Relaxed surfaces of HoPd3S4 (Pm-3n)

Miller indices refer to the conventional cell with roughly a = 6.7 Å. A slab's termination, or an adsorbate's site, needn't be the most stable one. Unless it was free, the lattice is the bulk crystal's, which may come from another functional.

A (211) slab (6 Ho, 18 Pd and 24 S atoms), relaxed in RPBE:
48
Lattice="9.5478 0 0 0 11.6936 0 0 0 23.6086" pbc="T T F"
S 2.439 5.026 7.804
S 7.109 10.873 7.804
Pd 8.493 0.877 8.666
Pd 1.055 6.724 8.666
S 0.116 2.918 9.024
S 4.897 3.001 9.008
S 4.65 8.847 9.008
S 9.431 8.765 9.024
Pd 2.483 3.023 9.105
Pd 7.065 8.87 9.105
Ho 5.092 0.063 9.325
Ho 4.456 5.91 9.325
Pd 8.528 4.879 9.651
Pd 1.02 10.726 9.651
S 2.508 0.866 10.177
S 7.04 6.713 10.177
S 7.229 1.092 10.609
S 2.319 6.939 10.609
Pd 5.924 2.959 11.218
Pd 3.623 8.806 11.218
Ho 0 1.949 11.804
Pd 2.282 4.872 11.804
S 4.678 4.872 11.804
S 9.448 4.872 11.804
Ho 0 7.796 11.804
S 0.1 10.719 11.804
S 4.869 10.719 11.804
Pd 7.266 10.719 11.804
Pd 3.623 0.939 12.39
Pd 5.924 6.786 12.39
S 2.319 2.806 13
S 7.229 8.652 13
S 7.04 3.032 13.431
S 2.508 8.879 13.431
Pd 8.528 4.865 13.958
Pd 1.02 10.712 13.958
Ho 4.456 3.835 14.283
Ho 5.092 9.681 14.283
Pd 7.065 0.875 14.504
Pd 2.483 6.722 14.504
S 4.65 0.897 14.6
S 9.431 0.979 14.585
S 4.897 6.744 14.6
S 0.116 6.826 14.585
Pd 1.055 3.02 14.943
Pd 8.493 8.867 14.943
S 2.439 4.719 15.805
S 7.109 10.565 15.805

A (211) slab with O added as an adsorbate (6 Ho, 1 O, 18 Pd and 24 S atoms), relaxed in RPBE with the first 30 atoms held:
49
Lattice="9.5478 0 0 0 11.6936 0 0 0 23.6086" pbc="T T F"
S 2.439 5.026 6.554
S 7.109 10.873 6.554
Pd 8.493 0.877 7.416
Pd 1.055 6.724 7.416
S 0.116 2.918 7.774
S 4.897 3.001 7.758
S 4.65 8.847 7.758
S 9.431 8.765 7.774
Pd 2.483 3.023 7.855
Pd 7.065 8.87 7.855
Ho 5.092 0.063 8.075
Ho 4.456 5.91 8.075
Pd 8.528 4.879 8.401
Pd 1.02 10.726 8.401
S 2.508 0.866 8.927
S 7.04 6.713 8.927
S 7.229 1.092 9.359
S 2.319 6.939 9.359
Pd 5.924 2.959 9.968
Pd 3.623 8.806 9.968
Ho 0 1.949 10.554
Pd 2.282 4.872 10.554
S 4.678 4.872 10.554
S 9.448 4.872 10.554
Ho 0 7.796 10.554
S 0.1 10.719 10.554
S 4.869 10.719 10.554
Pd 7.266 10.719 10.554
Pd 3.623 0.939 11.14
Pd 5.924 6.786 11.14
S 2.327 2.826 11.783
S 7.227 8.654 11.752
S 7.027 3.015 12.179
S 2.485 8.878 12.172
Pd 8.465 4.879 12.698
Pd 1.006 10.72 12.709
Ho 5.074 9.663 13.026
Ho 4.521 3.769 13.094
S 4.635 0.849 13.343
Pd 7.049 0.85 13.256
S 9.406 0.984 13.33
Pd 2.456 6.705 13.264
S 4.878 6.747 13.334
S 0.082 6.818 13.319
Pd 0.951 3.098 13.696
Pd 8.467 8.857 13.716
S 2.174 4.831 14.649
S 7.084 10.552 14.562
O 3.594 4.134 15.024

A (211) slab with CO added as an adsorbate (1 C, 6 Ho, 1 O, 18 Pd and 24 S atoms), relaxed in RPBE with the first 30 atoms held:
50
Lattice="9.5478 0 0 0 11.6936 0 0 0 23.6086" pbc="T T F"
S 2.439 5.026 6.554
S 7.109 10.873 6.554
Pd 8.493 0.877 7.416
Pd 1.055 6.724 7.416
S 0.116 2.918 7.774
S 4.897 3.001 7.758
S 4.65 8.847 7.758
S 9.431 8.765 7.774
Pd 2.483 3.023 7.855
Pd 7.065 8.87 7.855
Ho 5.092 0.063 8.075
Ho 4.456 5.91 8.075
Pd 8.528 4.879 8.401
Pd 1.02 10.726 8.401
S 2.508 0.866 8.927
S 7.04 6.713 8.927
S 7.229 1.092 9.359
S 2.319 6.939 9.359
Pd 5.924 2.959 9.968
Pd 3.623 8.806 9.968
Ho 0 1.949 10.554
Pd 2.282 4.872 10.554
S 4.678 4.872 10.554
S 9.448 4.872 10.554
Ho 0 7.796 10.554
S 0.1 10.719 10.554
S 4.869 10.719 10.554
Pd 7.266 10.719 10.554
Pd 3.623 0.939 11.14
Pd 5.924 6.786 11.14
S 2.294 2.824 11.82
S 7.232 8.649 11.75
S 7.05 3.034 12.175
S 2.523 8.839 12.181
Pd 8.46 4.928 12.664
Pd 1.042 10.648 12.713
Ho 4.498 3.825 13.015
Ho 5.106 9.661 13.033
S 9.449 0.949 13.21
S 4.657 0.888 13.341
Pd 7.067 0.875 13.27
Pd 2.508 6.704 13.276
S 0.126 6.832 13.323
S 4.918 6.75 13.361
Pd 8.494 8.865 13.705
Pd 1.143 2.946 13.933
S 7.104 10.564 14.566
S 2.618 4.748 14.66
C 0.254 3.046 15.627
O 9.271 3.13 16.64

A (211) slab with CO added as an adsorbate (1 C, 6 Ho, 1 O, 18 Pd and 24 S atoms), relaxed in RPBE with the first 30 atoms held:
50
Lattice="9.5478 0 0 0 11.6936 0 0 0 23.6086" pbc="T T F"
S 2.439 5.026 6.554
S 7.109 10.873 6.554
Pd 8.493 0.877 7.416
Pd 1.055 6.724 7.416
S 0.116 2.918 7.774
S 4.897 3.001 7.758
S 4.65 8.847 7.758
S 9.431 8.765 7.774
Pd 2.483 3.023 7.855
Pd 7.065 8.87 7.855
Ho 5.092 0.063 8.075
Ho 4.456 5.91 8.075
Pd 8.528 4.879 8.401
Pd 1.02 10.726 8.401
S 2.508 0.866 8.927
S 7.04 6.713 8.927
S 7.229 1.092 9.359
S 2.319 6.939 9.359
Pd 5.924 2.959 9.968
Pd 3.623 8.806 9.968
Ho 0 1.949 10.554
Pd 2.282 4.872 10.554
S 4.678 4.872 10.554
S 9.448 4.872 10.554
Ho 0 7.796 10.554
S 0.1 10.719 10.554
S 4.869 10.719 10.554
Pd 7.266 10.719 10.554
Pd 3.623 0.939 11.14
Pd 5.924 6.786 11.14
S 2.332 2.79 11.772
S 7.232 8.653 11.759
S 6.997 3.02 12.185
S 2.516 8.896 12.183
Pd 1.021 10.721 12.707
Pd 8.501 4.845 12.844
Ho 4.432 3.819 13.045
Ho 5.093 9.665 13.04
Pd 7.033 0.867 13.245
S 0.14 6.898 13.243
S 4.621 0.882 13.347
S 9.402 0.998 13.256
Pd 2.509 6.764 13.304
S 4.919 6.763 13.36
Pd 8.487 8.896 13.718
Pd 0.985 3.112 13.765
S 2.527 4.781 14.625
S 7.087 10.576 14.566
C 8.983 3.963 14.708
O 8.4 4.066 15.717
